Relaxed crystal structures

Cu2InSeS2 (Cc), relaxed in r2SCAN:
{"group": "Cc", "cell": {"a": 6.781, "b": 11.669, "c": 6.738, "beta": 110.32}, "sites": [["Cu", "4a", 0, 0.0736, 0], ["Cu", "4a", 0.0056, 0.2457, 0.4799], ["In", "4a", 0.489, 0.0878, 0.4854], ["Se", "4a", 0.1323, 0.233, 0.8574], ["S", "4a", 0.0999, 0.0821, 0.3568], ["S", "4a", 0.1374, 0.4091, 0.3819]]}

Cu3Co3S8 (R-3m), relaxed in r2SCAN:
{"group": "R-3m", "cell": {"a": 6.663, "c": 16.763}, "sites": [["Cu", "3a", 0, 0, 0], ["Cu", "6c", 0, 0, 0.3736], ["Co", "9d", 0.5, 0, 0.5], ["S", "6c", 0, 0, 0.2378], ["S", "18h", 0.1533, -0.1533, 0.0911]]}
